Relaxed point defects in HfCd2O4 (Pbam)

Each is one defect in a periodic cell, named by the atoms that it adds and removes. Nearby atoms may have rearranged, and its site needn't be the most stable one. Unless it was free, the lattice is the bulk crystal's, which may come from another functional.

Cd in place of one O atom (Cd25Hf12O47, charge +4), loosely relaxed in r2SCAN:
84
Lattice="11.0539 0 0 5.5269 0 9.6343 5.5269 -10.1967 0" pbc="T T T"
O 7.447 -6.959 0.027
Hf 2.825 -5.165 0.008
Hf 8.297 -5 0.004
O 3.64 -3.249 0.018
O 6.43 -1.922 0.034
Hf 5.707 -0.008 0.029
O 4.694 -8.335 0.075
O 1.139 -1.444 0.194
Cd 14.09 -8.369 1.648
Cd 5.791 -6.915 1.628
Cd 11.427 -6.813 1.634
O 4.043 -5.603 1.616
O 9.56 -5.586 1.614
O 7.091 -4.574 1.604
O 12.598 -4.614 1.606
Cd 5.303 -3.309 1.619
O 9.829 -0.493 1.625
O 4.197 -0.437 1.554
O 12.336 -9.741 1.65
Cd 8.769 -7.849 1.673
Cd 10.836 -3.279 1.651
Cd 8.027 -1.857 1.663
Cd 2.584 -2.121 1.76
O 15.832 -8.365 3.164
O 10.255 -8.269 3.24
O 7.439 -6.984 3.232
O 13.028 -7.047 3.226
Hf 13.864 -5.149 3.239
Hf 8.28 -5.037 3.249
O 9.155 -3.152 3.219
O 6.323 -1.91 3.214
O 11.909 -1.845 3.181
Hf 5.488 -0.004 3.212
O 3.661 -3.255 3.276
Hf 10.819 -0.126 3.417
O 17.736 -9.777 4.831
O 12.282 -9.736 4.802
Cd 8.49 -8.447 4.807
Cd 14.032 -8.363 4.818
Cd 16.812 -6.967 4.814
Cd 11.265 -6.932 4.799
O 9.546 -5.555 4.8
O 7.047 -4.594 4.834
O 12.559 -4.615 4.765
Cd 5.259 -3.29 4.834
Cd 10.791 -3.319 4.839
Cd 13.526 -1.792 4.847
O 4.239 -0.454 4.803
O 15.057 -5.608 4.862
Cd 7.938 -1.927 4.855
O 9.659 -0.512 4.921
Hf 11.055 -10.16 6.357
O 10.139 -8.302 6.412
O 15.7 -8.325 6.383
O 18.454 -7.019 6.403
O 12.863 -6.93 6.383
Hf 8.319 -5.171 6.408
Hf 13.746 -5.039 6.382
O 9.135 -3.249 6.399
O 14.624 -3.175 6.387
O 11.838 -1.924 6.412
O 6.306 -1.898 6.511
Hf 11.008 -0.024 6.515
Cd 14.146 -7.89 7.895
Cd 16.271 -3.435 7.92
O 15.186 -0.511 7.921
O 17.823 -9.698 8.022
Cd 19.576 -8.322 7.986
Cd 11.282 -7.017 8.045
Cd 16.878 -6.905 8.031
O 9.547 -5.642 8.027
O 15.052 -5.608 8.005
Cd 10.779 -3.275 8.031
Cd 7.961 -2.201 7.985
Cd 13.5 -1.946 7.992
O 12.156 -9.549 8.075
O 18.13 -4.587 8.055
O 12.607 -4.527 8.059
O 9.813 -0.614 8.122
Cd 13.78 -10.019 9.538
Hf 16.237 -0.069 9.482
O 15.662 -8.371 9.582
O 18.497 -7.046 9.633
O 14.829 -3.157 9.632

Cd in place of one O atom (Cd25Hf12O47, charge +3, atomic moments summing to 0.7 μB), loosely relaxed in r2SCAN:
84
Lattice="11.0539 0 0 5.5269 0 9.6343 5.5269 -10.1967 0" pbc="T T T"
Cd 8.403 -7.181 0.001
O 11.858 -1.912 -0.001
O 9.362 -5.548 1.389
O 6.765 -9.797 1.59
O 12.335 -9.752 1.586
Cd 14.097 -8.318 1.573
Cd 5.781 -6.872 1.62
Cd 11.278 -6.878 1.617
O 3.967 -5.569 1.613
O 12.497 -4.677 1.618
O 6.918 -4.637 1.582
Cd 5.201 -3.218 1.632
Cd 10.823 -3.237 1.631
Cd 2.472 -1.885 1.599
O 4.318 -0.545 1.645
O 9.76 -0.343 1.607
Cd 8.015 -1.66 1.695
Cd 8.565 -8.865 2.11
O 7.484 -7.05 3.126
O 9.119 -3.23 3.131
Hf 16.55 -10.185 3.218
O 10.314 -8.269 3.242
O 15.784 -8.247 3.2
O 12.967 -7.018 3.198
Hf 8.261 -5.115 3.197
Hf 13.795 -5.113 3.221
O 14.622 -3.203 3.248
O 11.86 -1.904 3.214
O 6.383 -1.922 3.256
Hf 5.635 0 3.255
Cd 14.105 -8.303 4.705
O 17.893 -9.723 4.77
Cd 11.338 -6.889 4.845
Cd 16.865 -6.89 4.784
O 9.493 -5.605 4.77
O 6.988 -4.683 4.77
Cd 5.253 -3.278 4.834
Cd 10.78 -3.278 4.796
Cd 8.046 -1.825 4.846
Cd 13.573 -1.823 4.784
O 4.283 -0.442 4.794
O 9.811 -0.443 4.837
O 12.368 -9.724 4.861
Cd 8.579 -8.305 4.928
O 15.022 -5.603 4.859
O 12.514 -4.684 4.861
Hf 11.025 -10.183 6.413
O 15.84 -8.27 6.387
O 10.259 -8.245 6.43
O 18.492 -7.018 6.432
Hf 8.268 -5.114 6.41
Hf 13.789 -5.116 6.431
O 9.096 -3.204 6.383
O 6.334 -1.903 6.416
O 11.912 -1.92 6.373
Hf 11.16 0 6.377
O 13.012 -7.051 6.503
O 14.645 -3.229 6.5
Cd 14.091 -8.86 7.526
Cd 13.542 -1.659 7.935
O 12.294 -9.799 8.041
O 17.862 -9.749 8.046
Cd 11.309 -6.87 8.009
Cd 16.804 -6.88 8.014
O 9.493 -5.573 8.017
O 18.025 -4.675 8.013
O 12.444 -4.636 8.048
Cd 10.728 -3.216 7.997
Cd 16.351 -3.235 7.999
Cd 7.999 -1.884 8.03
O 9.844 -0.544 7.986
O 15.287 -0.343 8.022
Cd 19.625 -8.316 8.058
O 14.889 -5.546 8.24
O 15.722 -8.338 9.632
O 10.378 -8.186 9.632
O 18.48 -7.037 9.633
Hf 19.317 -5.116 9.632
Hf 13.689 -4.466 9.632
O 9.075 -3.197 9.631
O 14.7 -2.828 9.632
O 11.918 -1.973 9.631
Hf 11.079 -0.054 9.631
Hf 16.55 -0.015 9.632

Cd in place of one Hf atom (Cd25Hf11O48, charge -2), loosely relaxed in r2SCAN:
84
Lattice="11.0539 0 0 5.5269 0 9.6343 5.5269 -10.1967 0" pbc="T T T"
Hf 2.765 -5.099 0
O 12.287 -9.687 1.584
Cd 8.559 -8.369 1.602
Cd 14.134 -8.442 1.598
Cd 5.791 -6.941 1.606
Cd 11.35 -6.941 1.598
O 9.551 -5.567 1.6
O 4.039 -5.521 1.613
O 12.545 -4.679 1.614
O 7.035 -4.633 1.601
Cd 5.236 -3.26 1.598
Cd 10.794 -3.255 1.606
Cd 2.452 -1.759 1.598
Cd 8.026 -1.832 1.604
O 4.299 -0.512 1.584
O 6.953 -9.813 1.835
O 9.634 -0.391 1.835
O 10.245 -8.267 3.188
O 7.486 -7.006 3.215
O 13.038 -7.032 3.208
Hf 8.293 -5.1 3.213
Hf 13.819 -5.099 3.205
O 9.101 -3.194 3.215
O 14.603 -3.169 3.209
O 6.34 -1.934 3.189
Hf 5.529 -0.002 3.184
Hf 11.056 -0.003 3.208
O 15.822 -8.244 3.27
O 11.82 -1.957 3.272
O 12.332 -9.767 4.747
O 4.253 -0.432 4.747
Cd 8.572 -8.409 4.807
Cd 14.097 -8.412 4.82
Cd 11.343 -6.919 4.794
Cd 16.869 -6.917 4.833
O 9.57 -5.535 4.812
O 15.09 -5.534 4.817
O 7.015 -4.664 4.812
O 12.548 -4.667 4.817
Cd 5.241 -3.281 4.795
Cd 10.769 -3.282 4.834
Cd 8.013 -1.79 4.807
Cd 13.541 -1.789 4.822
O 17.861 -9.767 4.88
O 9.778 -0.434 4.88
O 15.772 -8.267 6.437
O 10.293 -8.243 6.357
O 7.508 -7.03 6.418
O 13.011 -7.005 6.413
Hf 8.292 -5.099 6.414
Hf 13.819 -5.099 6.425
O 9.075 -3.168 6.419
O 14.627 -3.194 6.414
O 6.29 -1.956 6.359
O 11.867 -1.934 6.439
Hf 5.53 -0.001 6.421
Hf 11.056 -0.002 6.44
O 12.48 -9.808 7.793
O 15.158 -0.387 7.793
O 17.811 -9.69 8.044
Cd 14.087 -8.365 8.024
Cd 19.659 -8.443 8.03
Cd 11.317 -6.941 8.021
Cd 16.878 -6.941 8.03
O 15.083 -5.571 8.026
O 9.561 -5.519 8.012
O 18.077 -4.68 8.013
O 12.554 -4.631 8.027
Cd 10.761 -3.257 8.03
Cd 16.322 -3.258 8.023
Cd 7.979 -1.756 8.031
Cd 13.553 -1.832 8.025
O 9.828 -0.511 8.045
O 15.733 -8.286 9.63
O 10.19 -8.132 9.63
O 12.999 -7.01 9.632
O 18.514 -7.004 9.631
Hf 13.819 -5.099 9.626
O 9.125 -3.195 9.632
O 14.64 -3.19 9.63
O 17.449 -2.068 9.631
O 11.907 -1.914 9.633
Cd 5.53 -0.002 9.63
Hf 11.056 -0.002 9.633

Cd in place of one Hf atom (Cd25Hf11O48, charge -1, atomic moments summing to 0.9 μB), loosely relaxed in r2SCAN:
84
Lattice="11.0539 0 0 5.5269 0 9.6343 5.5269 -10.1967 0" pbc="T T T"
Hf 2.765 -5.099 0
O 12.284 -9.701 1.592
Cd 8.565 -8.368 1.602
Cd 14.112 -8.442 1.62
Cd 5.807 -6.927 1.622
Cd 11.348 -6.941 1.597
O 9.553 -5.568 1.6
O 4.042 -5.533 1.602
O 12.542 -4.666 1.603
O 7.033 -4.632 1.602
Cd 5.237 -3.261 1.597
Cd 10.777 -3.276 1.621
Cd 2.473 -1.765 1.618
Cd 8.018 -1.836 1.604
O 4.294 -0.497 1.589
O 6.928 -9.813 1.768
O 9.647 -0.391 1.782
O 10.244 -8.27 3.197
O 15.817 -8.247 3.246
O 7.488 -7.012 3.218
O 13.03 -7.028 3.205
Hf 8.293 -5.1 3.211
Hf 13.819 -5.101 3.202
O 9.096 -3.191 3.219
O 14.608 -3.172 3.206
O 11.823 -1.952 3.246
O 6.338 -1.932 3.198
Hf 5.526 -0.003 3.194
Hf 11.047 -0.005 3.208
O 12.331 -9.767 4.771
Cd 8.571 -8.403 4.81
Cd 14.099 -8.401 4.817
Cd 11.339 -6.915 4.796
Cd 16.865 -6.915 4.831
O 9.565 -5.535 4.817
O 15.089 -5.532 4.811
O 7.019 -4.667 4.817
O 12.55 -4.665 4.81
Cd 5.246 -3.284 4.798
Cd 10.773 -3.285 4.832
Cd 8.013 -1.799 4.811
Cd 13.542 -1.796 4.818
O 4.255 -0.432 4.777
O 17.858 -9.768 4.852
O 9.781 -0.433 4.858
Hf 11.065 -10.195 6.421
O 15.774 -8.269 6.429
O 10.29 -8.248 6.382
O 7.504 -7.027 6.422
O 13.016 -7.008 6.409
Hf 8.292 -5.098 6.42
Hf 13.819 -5.098 6.421
O 9.082 -3.172 6.422
O 14.624 -3.188 6.411
O 6.295 -1.953 6.382
O 11.869 -1.93 6.43
Hf 11.059 -0.001 6.433
O 12.466 -9.808 7.846
O 15.185 -0.388 7.861
O 17.819 -9.703 8.038
Cd 14.095 -8.364 8.023
Cd 19.64 -8.436 8.01
Cd 11.334 -6.922 8.007
Cd 16.876 -6.94 8.031
O 15.082 -5.57 8.026
O 9.565 -5.532 8.025
O 18.073 -4.669 8.026
O 12.556 -4.631 8.027
Cd 10.763 -3.257 8.03
Cd 16.306 -3.274 8.006
Cd 8.001 -1.757 8.008
Cd 13.547 -1.832 8.025
O 9.827 -0.499 8.035
O 15.743 -8.281 9.631
O 10.212 -8.187 9.633
O 12.985 -7.01 9.632
O 18.545 -7.023 9.631
Hf 13.819 -5.099 9.628
O 9.094 -3.177 9.631
O 14.654 -3.19 9.629
O 17.428 -2.013 9.629
O 11.897 -1.919 9.632
Cd 5.53 -0.002 9.631
Hf 11.056 -0.002 9.63

Hf in place of one O atom (Cd24Hf13O47, charge +2), loosely relaxed in r2SCAN:
84
Lattice="11.0539 0 0 5.5269 0 9.6343 5.5269 -10.1967 0" pbc="T T T"
Hf 11.122 -10.145 0
O 13.405 -7.015 0.003
Hf 2.791 -5.042 0.001
Hf 8.426 -4.679 0.004
O 3.515 -3.075 0.001
O 9.192 -2.849 0.015
Hf 10.345 -0.976 0.027
O 6.598 -10.117 1.438
Cd 8.855 -8.045 1.448
Cd 5.856 -6.498 1.446
O 9.567 -5.488 1.522
Cd 11.529 -6.857 1.646
O 12.548 -4.779 1.63
O 7.105 -4.451 1.576
Cd 5.16 -3.174 1.611
Cd 2.496 -1.761 1.612
O 4.266 -0.346 1.567
O 12.371 -9.783 1.66
Cd 14.142 -8.406 1.655
O 4.071 -5.315 1.658
Cd 10.87 -3.416 1.839
Cd 7.791 -1.889 1.776
O 9.601 -0.701 1.86
O 15.896 -8.258 3.051
O 7.486 -6.977 3.077
Hf 11.034 -10.115 3.192
O 10.285 -8.167 3.216
Hf 8.313 -5.096 3.22
O 14.538 -3.129 3.242
O 13.107 -7.037 3.305
Hf 13.842 -5.083 3.264
O 9.096 -3.186 3.258
O 6.184 -1.896 3.292
O 11.859 -1.918 3.257
Hf 10.971 -0.014 3.262
Cd 16.884 -6.946 4.715
O 12.286 -9.72 4.832
O 17.814 -9.719 4.789
Cd 8.572 -8.373 4.755
O 9.588 -5.533 4.794
O 15.118 -5.535 4.848
O 7.022 -4.668 4.775
Cd 5.235 -3.301 4.779
Cd 8.001 -1.769 4.826
Cd 13.528 -1.769 4.803
O 4.184 -0.333 4.789
O 9.714 -0.332 4.846
Cd 14.095 -8.377 4.878
Cd 11.357 -6.941 4.92
O 12.545 -4.687 4.868
Cd 10.767 -3.307 4.86
O 7.572 -7.027 6.332
O 11.725 -1.895 6.339
Hf 16.575 -10.117 6.437
O 15.815 -8.172 6.404
Hf 8.312 -5.074 6.377
Hf 13.844 -5.101 6.423
O 14.618 -3.188 6.381
O 9.02 -3.123 6.398
O 6.336 -1.913 6.374
Hf 5.452 -0.009 6.369
O 10.347 -8.259 6.559
O 13.018 -6.987 6.58
Cd 16.394 -3.402 7.797
O 15.176 -0.721 7.799
Cd 13.335 -1.877 7.861
O 17.909 -9.788 7.972
Cd 19.666 -8.394 7.977
Cd 17.048 -6.843 7.985
O 9.597 -5.316 7.979
O 18.075 -4.77 8.012
Cd 10.692 -3.171 8.024
Cd 8.024 -1.753 8.018
O 12.204 -10.039 8.131
O 15.097 -5.48 8.12
O 12.635 -4.449 8.065
O 9.798 -0.34 8.058
Cd 14.391 -8.082 8.166
Cd 11.384 -6.487 8.198
O 21.122 -9.048 9.622
Hf 12.032 -8.869 9.629
O 16.305 -8.122 9.626
O 17.348 -2.272 9.625
O 11.86 -1.902 9.629

Hf in place of one O atom (Cd24Hf13O47, charge +4), loosely relaxed in r2SCAN:
84
Lattice="11.0539 0 0 5.5269 0 9.6343 5.5269 -10.1967 0" pbc="T T T"
Hf 11.42 -10.158 0.027
O 4.646 -8.28 0.024
O 12.755 -7.032 0.038
Hf 13.796 -5.195 0.026
Hf 8.262 -5.007 0.026
O 9.31 -3.137 0.003
O 6.558 -1.845 0.018
O 1.457 -1.319 0.146
O 4.303 -0.643 1.391
Cd 11.072 -7.1 1.598
Cd 5.777 -6.843 1.597
O 14.966 -5.748 1.609
O 9.535 -5.534 1.61
O 7.061 -4.513 1.615
O 12.631 -4.471 1.597
Cd 5.311 -3.198 1.585
O 9.955 -0.526 1.596
O 12.329 -9.617 1.699
Cd 14.064 -8.206 1.661
Cd 10.766 -3.387 1.701
Cd 8.117 -1.864 1.668
Cd 2.519 -2.229 1.826
Cd 7.973 -8.56 2.003
O 10.024 -8.392 3.174
O 15.72 -8.334 3.203
O 12.837 -6.988 3.197
Hf 13.793 -5.161 3.237
Hf 8.272 -5.069 3.223
O 6.374 -1.871 3.186
O 11.892 -1.866 3.246
Hf 5.468 -0.029 3.217
O 7.344 -6.898 3.304
O 3.728 -3.303 3.261
O 9.137 -3.155 3.263
Hf 10.918 -0.055 3.367
O 12.275 -9.687 4.767
Cd 14.023 -8.307 4.809
Cd 11.221 -6.993 4.758
Cd 16.77 -6.922 4.828
O 9.535 -5.608 4.792
O 15 -5.63 4.847
O 12.564 -4.521 4.765
Cd 5.301 -3.276 4.814
Cd 10.802 -3.252 4.843
Cd 8 -1.89 4.837
Cd 13.551 -1.797 4.845
O 17.785 -9.73 4.85
Cd 8.514 -8.395 4.905
O 7.065 -4.565 4.856
O 4.305 -0.494 4.87
O 9.746 -0.495 4.887
O 12.836 -6.871 6.334
Hf 11.123 -10.174 6.379
O 15.688 -8.312 6.431
O 18.459 -7.027 6.395
Hf 8.327 -5.175 6.378
Hf 13.722 -4.988 6.37
O 9.204 -3.286 6.411
O 14.668 -3.147 6.362
O 11.903 -1.867 6.449
Hf 16.58 -10.183 6.461
O 10.221 -8.326 6.471
O 6.381 -1.891 6.462
Cd 14.092 -7.779 7.91
Cd 16.231 -3.438 7.93
O 17.9 -9.646 7.98
Cd 19.614 -8.232 8.024
Cd 11.28 -6.872 8.011
Cd 16.845 -6.875 7.967
O 9.434 -5.74 8.046
O 15.039 -5.581 7.999
O 18.083 -4.594 8.027
O 12.617 -4.444 8.033
Cd 10.828 -3.186 8.045
Cd 7.907 -2.407 7.961
Cd 13.623 -1.874 7.984
O 15.429 -0.536 8.026
O 12.503 -9.565 8.148
O 9.875 -0.672 8.131
Hf 8.514 0 9.433
Hf 21.947 -10.131 9.582
O 15.438 -8.62 9.563
O 12.874 -6.823 9.591
O 9.216 -3.333 9.62

Hf in place of one O atom (Cd24Hf13O47, charge +6), loosely relaxed in r2SCAN:
84
Lattice="11.0539 0 0 5.5269 0 9.6343 5.5269 -10.1967 0" pbc="T T T"
O 9.759 -8.651 0.019
O 7.327 -6.93 0.03
Hf 13.799 -5.209 0.023
Hf 8.199 -5.043 0.027
O 3.696 -3.375 0.037
O 9.214 -3.202 0.004
O 6.483 -1.882 0.03
Hf 2.826 -0.004 0.026
Hf 5.789 -0.013 0.027
Hf 10.865 -0.04 0.036
O 15.594 -8.411 0.121
O 12.745 -7.05 0.056
O 1.386 -1.576 0.069
O 4.218 -0.641 1.467
O 6.927 -9.646 1.553
Cd 5.72 -6.844 1.608
O 9.454 -5.65 1.647
O 7.019 -4.553 1.644
Cd 10.661 -3.503 1.629
Cd 5.28 -3.217 1.629
O 12.312 -9.707 1.681
Cd 13.971 -8.234 1.666
Cd 11.252 -6.909 1.711
O 14.946 -5.681 1.673
O 12.539 -4.52 1.654
Cd 2.461 -2.351 1.739
Cd 8.081 -1.865 1.691
O 10.1 -0.82 1.743
Cd 8.514 -7.915 1.807
Hf 16.576 -9.963 3.229
O 10.155 -8.36 3.244
O 15.668 -8.265 3.216
O 6.338 -1.938 3.202
O 12.883 -7 3.281
O 7.273 -6.942 3.323
Hf 13.785 -5.165 3.299
Hf 8.175 -5.058 3.295
O 9.182 -3.211 3.279
Hf 5.469 -0.05 3.26
O 14.551 -3.167 3.378
O 9.885 -0.578 4.721
O 17.891 -9.951 4.778
O 12.316 -9.784 4.801
Cd 13.985 -8.356 4.841
Cd 11.202 -6.977 4.85
O 9.466 -5.653 4.808
O 12.505 -4.559 4.815
Cd 8.025 -1.808 4.813
Cd 8.501 -8.437 4.892
Cd 16.754 -6.849 4.905
O 15.007 -5.551 4.872
O 7.002 -4.615 4.91
Cd 5.263 -3.26 4.856
Cd 10.745 -3.342 4.889
O 4.319 -0.484 4.904
Cd 13.587 -1.78 4.962
O 15.706 -8.383 6.354
O 18.444 -7.091 6.427
O 12.855 -6.927 6.365
Hf 8.296 -5.224 6.432
Hf 13.706 -5.017 6.43
O 9.2 -3.355 6.434
O 11.861 -1.953 6.444
O 6.39 -1.921 6.433
Hf 10.959 -0.094 6.433
Hf 5.593 -0.01 6.447
O 10.207 -8.361 6.512
O 14.644 -3.184 6.453
Cd 14.104 -7.895 7.88
Cd 7.984 -2.341 7.902
O 17.793 -9.708 7.971
Cd 19.568 -8.336 8.038
Cd 16.831 -6.856 7.989
O 14.987 -5.654 8.043
Cd 16.265 -3.364 7.977
Cd 13.574 -1.873 8.028
Cd 11.263 -6.982 8.06
O 9.419 -5.803 8.09
O 12.537 -4.57 8.066
O 18.072 -4.611 8.068
Cd 10.81 -3.252 8.084
O 15.425 -0.628 8.051
O 12.419 -9.622 8.246
O 9.71 -0.627 8.163

Hf in place of one O atom (Cd24Hf13O47, charge +3, atomic moments summing to 0.7 μB), loosely relaxed in r2SCAN:
84
Lattice="11.0539 0 0 5.5269 0 9.6343 5.5269 -10.1967 0" pbc="T T T"
Hf 11.075 -10.149 0.004
O 13.271 -7.046 0.01
Hf 2.782 -5.068 0.002
Hf 8.411 -4.69 0.009
O 3.479 -3.093 0.003
O 9.132 -2.836 0.054
Hf 10.244 -1.024 0.105
O 6.554 -10.162 1.388
Cd 5.898 -6.548 1.496
O 9.554 -5.491 1.525
O 12.304 -9.72 1.621
Cd 8.787 -8.093 1.579
Cd 11.486 -6.893 1.608
O 4.077 -5.385 1.628
O 12.555 -4.796 1.633
O 7.084 -4.489 1.583
Cd 5.146 -3.211 1.605
Cd 2.488 -1.782 1.611
O 4.213 -0.302 1.582
Cd 14.134 -8.409 1.659
Cd 7.755 -1.895 1.792
Cd 10.882 -3.455 1.862
O 9.524 -0.639 1.917
O 15.952 -8.253 3.003
O 7.524 -6.975 3.146
Hf 11.026 -10.106 3.201
O 10.306 -8.149 3.24
Hf 8.328 -5.077 3.245
O 14.549 -3.145 3.229
O 11.848 -1.932 3.249
O 13.122 -7.049 3.283
Hf 13.856 -5.103 3.254
O 9.095 -3.171 3.258
O 6.167 -1.881 3.288
Hf 10.988 -0.019 3.263
Cd 16.902 -6.919 4.725
O 17.849 -9.751 4.776
O 12.302 -9.717 4.807
Cd 8.586 -8.363 4.808
Cd 14.123 -8.386 4.82
O 9.604 -5.516 4.808
O 15.135 -5.512 4.845
O 7.036 -4.665 4.799
Cd 5.254 -3.292 4.78
Cd 8.029 -1.761 4.838
Cd 13.555 -1.759 4.784
O 4.208 -0.293 4.825
O 9.737 -0.318 4.85
Cd 11.382 -6.926 4.901
O 12.56 -4.708 4.86
Cd 10.789 -3.308 4.877
O 15.876 -8.177 6.344
Hf 11.032 -10.178 6.382
Hf 16.617 -10.129 6.421
O 7.581 -7.029 6.364
Hf 8.324 -5.081 6.396
Hf 13.864 -5.075 6.418
O 14.63 -3.161 6.386
O 9.052 -3.137 6.421
O 6.379 -1.879 6.396
O 11.764 -1.894 6.353
O 10.388 -8.228 6.598
O 13.085 -6.989 6.552
Cd 16.414 -3.385 7.788
O 15.259 -0.714 7.836
Cd 13.363 -1.839 7.866
O 12.463 -9.787 7.995
O 17.895 -9.767 8.014
Cd 19.656 -8.375 7.978
Cd 14.348 -8.236 7.969
Cd 16.99 -6.843 7.998
O 9.597 -5.377 8.02
O 18.082 -4.771 8.015
Cd 10.698 -3.192 8.036
Cd 8.031 -1.745 8.021
O 9.796 -0.322 8.022
Cd 11.411 -6.531 8.121
O 15.095 -5.449 8.129
O 12.622 -4.478 8.071
O 21.131 -9.051 9.606
Hf 12 -8.873 9.612
O 15.991 -8.131 9.578
O 17.303 -2.234 9.6
O 11.812 -1.895 9.632

Hf in place of one O atom (Cd24Hf13O47, charge +1, atomic moments summing to 0.7 μB), loosely relaxed in r2SCAN:
84
Lattice="11.0539 0 0 5.5269 0 9.6343 5.5269 -10.1967 0" pbc="T T T"
O 13.404 -7.022 0.001
Hf 8.421 -4.694 0.004
O 9.191 -2.867 0.016
Hf 10.371 -0.971 0.017
O 6.553 -10.161 1.407
Cd 8.781 -8.047 1.503
Cd 5.894 -6.536 1.492
O 9.564 -5.478 1.534
Cd 11.507 -6.866 1.64
O 12.561 -4.787 1.612
O 7.114 -4.442 1.584
Cd 5.166 -3.176 1.603
Cd 2.493 -1.757 1.603
O 4.275 -0.358 1.574
O 12.361 -9.781 1.658
Cd 14.147 -8.408 1.651
O 4.092 -5.322 1.652
Cd 10.873 -3.426 1.835
Cd 7.799 -1.883 1.761
O 9.597 -0.702 1.84
O 15.87 -8.282 3.095
Hf 11.034 -10.12 3.2
O 10.294 -8.174 3.223
O 7.499 -6.934 3.231
Hf 8.311 -5.066 3.233
Hf 13.85 -5.079 3.246
O 14.543 -3.119 3.213
Hf 10.972 -0.031 3.248
O 13.107 -7.025 3.277
O 9.106 -3.159 3.265
O 6.195 -1.898 3.278
O 11.854 -1.934 3.257
Cd 16.87 -6.937 4.749
O 12.288 -9.746 4.84
O 17.811 -9.743 4.786
Cd 8.564 -8.388 4.774
O 9.608 -5.493 4.804
O 15.135 -5.494 4.832
O 7.05 -4.624 4.806
O 12.572 -4.626 4.83
Cd 5.237 -3.292 4.764
Cd 8 -1.775 4.831
Cd 13.524 -1.778 4.796
O 4.184 -0.349 4.786
O 9.718 -0.344 4.846
Cd 14.088 -8.382 4.864
Cd 11.339 -6.936 4.899
Cd 10.767 -3.29 4.868
O 11.731 -1.891 6.349
Hf 16.565 -10.118 6.439
O 15.82 -8.171 6.413
O 7.582 -7.022 6.359
O 13.022 -6.931 6.418
Hf 8.325 -5.075 6.392
Hf 13.84 -5.062 6.398
O 14.627 -3.156 6.368
O 9.024 -3.117 6.419
O 6.331 -1.941 6.363
Hf 5.449 -0.036 6.38
O 10.334 -8.295 6.53
Cd 16.399 -3.414 7.795
O 15.16 -0.728 7.807
Cd 13.335 -1.874 7.873
O 17.903 -9.783 7.973
Cd 19.677 -8.396 7.979
Cd 17.039 -6.856 7.999
O 9.623 -5.325 7.983
O 18.089 -4.781 8.022
Cd 10.695 -3.166 8.028
Cd 8.02 -1.76 8.024
Cd 14.324 -8.026 8.142
O 15.094 -5.466 8.101
O 12.648 -4.424 8.052
O 9.805 -0.36 8.055
O 12.133 -10.128 8.178
Cd 11.443 -6.493 8.187
Hf 16.627 -10.132 9.629
O 21.132 -9.038 9.621
Hf 12.043 -8.841 9.62
O 16.27 -8.126 9.632
Hf 8.343 -5.057 9.633
O 9.044 -3.081 9.633
O 17.343 -2.319 9.627
O 11.857 -1.894 9.632

Hf in place of one O atom (Cd24Hf13O47, charge +5, atomic moments summing to 0.6 μB), loosely relaxed in r2SCAN:
84
Lattice="11.0539 0 0 5.5269 0 9.6343 5.5269 -10.1967 0" pbc="T T T"
O 9.736 -8.682 0.027
O 12.744 -7.049 0.036
O 7.332 -6.908 0.03
Hf 13.793 -5.183 0.03
Hf 8.197 -5.024 0.028
O 9.231 -3.192 0.006
O 6.471 -1.879 0.023
Hf 2.826 -0.088 0.046
Hf 5.778 -0.007 0.034
Hf 10.861 -0.036 0.027
O 15.611 -8.391 0.087
O 3.637 -3.339 0.06
O 1.357 -1.592 0.066
O 6.918 -9.646 1.542
O 4.209 -0.654 1.499
Cd 5.728 -6.876 1.611
O 14.944 -5.739 1.642
O 9.455 -5.634 1.643
O 7.015 -4.525 1.638
Cd 5.237 -3.197 1.631
O 12.301 -9.695 1.678
Cd 13.994 -8.256 1.653
Cd 11.275 -6.87 1.716
O 12.531 -4.591 1.663
Cd 10.68 -3.453 1.662
Cd 8.06 -1.872 1.683
O 10.021 -0.747 1.717
Cd 8.531 -7.917 1.79
Cd 13.326 -2.306 1.947
Hf 16.608 -10.025 3.234
O 10.17 -8.343 3.242
O 15.699 -8.314 3.214
O 6.356 -1.912 3.209
O 12.913 -7.046 3.279
O 7.284 -6.939 3.303
Hf 13.819 -5.199 3.291
Hf 8.177 -5.048 3.286
O 14.694 -3.283 3.315
O 9.153 -3.199 3.282
Hf 5.472 -0.045 3.261
O 9.899 -0.598 4.738
O 17.869 -9.856 4.834
O 12.314 -9.779 4.816
Cd 14.006 -8.361 4.845
Cd 11.224 -6.958 4.845
O 9.466 -5.664 4.792
O 12.517 -4.594 4.795
Cd 10.801 -3.255 4.839
Cd 8.028 -1.806 4.817
Cd 8.523 -8.417 4.886
Cd 16.774 -6.888 4.897
O 14.998 -5.628 4.892
O 7.006 -4.619 4.909
Cd 5.279 -3.257 4.858
Cd 13.558 -1.792 4.871
O 4.309 -0.486 4.901
O 15.693 -8.378 6.387
O 18.457 -7.078 6.43
O 12.846 -6.933 6.388
Hf 8.318 -5.213 6.418
Hf 13.707 -5.027 6.424
O 9.226 -3.344 6.405
O 14.631 -3.183 6.418
O 6.382 -1.922 6.438
Hf 10.981 -0.077 6.433
O 10.21 -8.354 6.509
O 11.88 -1.932 6.467
Hf 5.589 -0.005 6.453
Cd 14.084 -7.92 7.906
Cd 7.974 -2.367 7.9
O 17.789 -9.691 7.992
Cd 19.565 -8.324 8.036
Cd 16.825 -6.849 7.981
O 14.987 -5.643 8.045
O 18.071 -4.611 8.048
Cd 16.252 -3.375 7.97
Cd 13.575 -1.874 8.01
O 15.407 -0.613 8.044
Cd 11.257 -6.968 8.066
O 9.433 -5.762 8.088
O 12.54 -4.553 8.061
Cd 10.793 -3.248 8.094
O 12.425 -9.637 8.241
O 9.711 -0.647 8.174
